Relaxed structures: AlAs0.8125P0.1875/Al0.5625Ga0.4375As0.3125P0.6875 on GaAs(110)

Each layer is strained to the substrate's lattice, and an alloy is one quasirandom cell.

Bulk Al0.5625Ga0.4375As0.3125P0.6875, strained in its (110) plane (9 Al, 5 As, 7 Ga and 11 P atoms), relaxed in r2SCAN+rVV10:
32
Lattice="7.9917 0 0 0 11.302 0 0 0 7.7026" pbc="T T T"
Ga 3.95 11.284 0.926
As 2.004 4.288 0.952
P 5.986 4.287 0.953
Al 4.037 5.693 0.964
Al 7.95 5.688 0.958
P 2.006 9.861 0.955
As 5.988 9.87 0.954
Al 0.049 11.247 0.962
As 3.999 1.426 2.902
As 7.987 1.428 2.897
Ga 2 2.857 2.941
Al 5.991 2.893 2.892
P 3.998 7.078 2.9
P 7.99 7.076 2.903
Ga 5.986 8.433 2.939
Ga 2.006 8.455 2.894
P 2.005 4.287 4.827
P 5.985 4.287 4.823
Al 0.005 5.645 4.82
Ga 3.989 5.656 4.811
P 2.003 9.864 4.822
P 5.988 9.866 4.826
Ga 3.999 11.238 4.848
Ga 7.988 11.21 4.813
As 0 1.428 6.729
P 3.996 1.415 6.723
Al 2.045 2.815 6.691
Al 5.948 2.845 6.735
P 0.002 7.079 6.726
P 3.995 7.078 6.726
Al 2 8.443 6.736
Al 5.992 8.413 6.692

A superlattice of the two layers (50 Al, 36 As, 14 Ga and 28 P atoms), relaxed in r2SCAN:
128
Lattice="7.9917 0 0 0 11.302 0 0 0 31.2804" pbc="T T T"
Al 4.001 0.035 0.956
As 2.006 4.256 0.986
As 5.987 4.253 0.994
Al 0 5.686 0.953
Al 3.997 5.698 0.966
As 2.009 9.886 0.998
As 5.985 9.887 0.994
Al 7.988 11.3 1.007
As 4.006 1.41 2.985
As 7.983 1.41 3.005
Al 2 2.821 2.979
Al 5.993 2.858 3.027
As 4.005 7.087 2.991
As 7.984 7.086 2.978
Al 2.001 8.508 3.036
Al 5.992 8.522 3.029
Al 7.95 5.625 4.948
P 5.995 4.248 4.963
As 1.998 4.252 4.955
Al 4.039 5.622 4.953
P 1.998 9.902 4.967
P 5.995 9.905 4.965
Al 0.001 11.24 4.966
Al 3.997 11.239 4.952
As 4.005 1.412 6.914
As 7.984 1.413 6.923
Al 1.999 2.819 6.931
Al 5.995 2.855 6.9
As 4.003 7.085 6.918
As 7.986 7.085 6.915
Al 1.999 8.506 6.896
Al 5.994 8.514 6.896
Al 4.003 0.015 8.922
Al 7.986 0.014 8.925
As 5.994 4.248 8.934
As 1.999 4.251 8.922
Al 3.999 5.679 8.926
Al 7.99 5.679 8.925
As 1.999 9.895 8.933
As 5.994 9.896 8.922
As 4.005 1.414 10.928
As 7.984 1.414 10.927
Al 1.998 2.819 10.913
As 4.003 7.085 10.934
As 7.985 7.084 10.934
Al 5.994 8.514 10.947
Al 5.994 2.856 10.968
Al 1.998 8.506 10.972
As 1.998 4.248 12.889
P 5.993 4.242 12.915
Al 4.037 5.622 12.898
Al 7.951 5.622 12.9
P 1.998 9.903 12.908
P 5.994 9.906 12.876
Al 3.997 11.242 12.887
Al 7.99 11.244 12.884
Al 5.992 8.509 14.802
As 4.004 1.407 14.855
As 7.98 1.406 14.852
Al 1.995 2.813 14.866
Al 5.995 2.875 14.879
As 4.001 7.085 14.86
As 7.986 7.086 14.864
Al 1.999 8.52 14.854
As 1.996 4.277 16.833
P 5.995 4.274 16.828
P 1.997 9.866 16.824
As 5.996 9.874 16.828
Al 0.046 11.257 16.822
Ga 3.951 11.259 16.834
Al 4.04 5.665 16.863
Al 7.947 5.672 16.872
As 3.999 1.421 18.79
As 7.987 1.423 18.767
Ga 1.999 2.848 18.821
Al 5.992 2.881 18.765
P 3.995 7.067 18.781
P 7.991 7.068 18.797
Ga 2.002 8.446 18.761
Ga 5.987 8.418 18.806
P 2.003 4.279 20.709
P 5.985 4.278 20.696
Al 0.003 5.637 20.708
Ga 3.988 5.648 20.693
P 2.004 9.854 20.693
P 5.987 9.853 20.697
Ga 3.999 11.23 20.731
Ga 7.987 11.2 20.683
P 3.995 1.408 22.606
As 7.991 1.419 22.603
Al 2.044 2.807 22.572
Al 5.947 2.837 22.608
P 0.001 7.071 22.61
P 3.994 7.071 22.608
Al 1.999 8.435 22.609
Al 5.992 8.406 22.572
As 2.003 4.278 24.537
P 5.986 4.277 24.527
Al 4.037 5.684 24.544
Al 7.949 5.679 24.541
P 2.004 9.855 24.529
As 5.988 9.863 24.539
Al 0.047 11.242 24.543
Ga 3.949 11.276 24.511
As 4.001 1.416 26.491
As 7.985 1.417 26.486
Ga 2 2.849 26.528
Al 5.991 2.884 26.466
P 3.997 7.071 26.479
P 7.99 7.068 26.483
Ga 2.005 8.447 26.468
Ga 5.986 8.425 26.528
P 2.004 4.284 28.414
P 5.987 4.284 28.388
Al 0.003 5.64 28.398
Ga 3.991 5.65 28.39
P 2.003 9.851 28.396
P 5.988 9.852 28.425
Ga 3.997 11.225 28.438
Ga 7.99 11.196 28.406
As 0.002 1.428 30.314
P 3.997 1.418 30.303
Al 2.046 2.815 30.278
Al 5.949 2.818 30.271
P 0.002 7.071 30.303
P 3.995 7.072 30.306
Al 1.998 8.42 30.295
Al 5.994 8.411 30.307
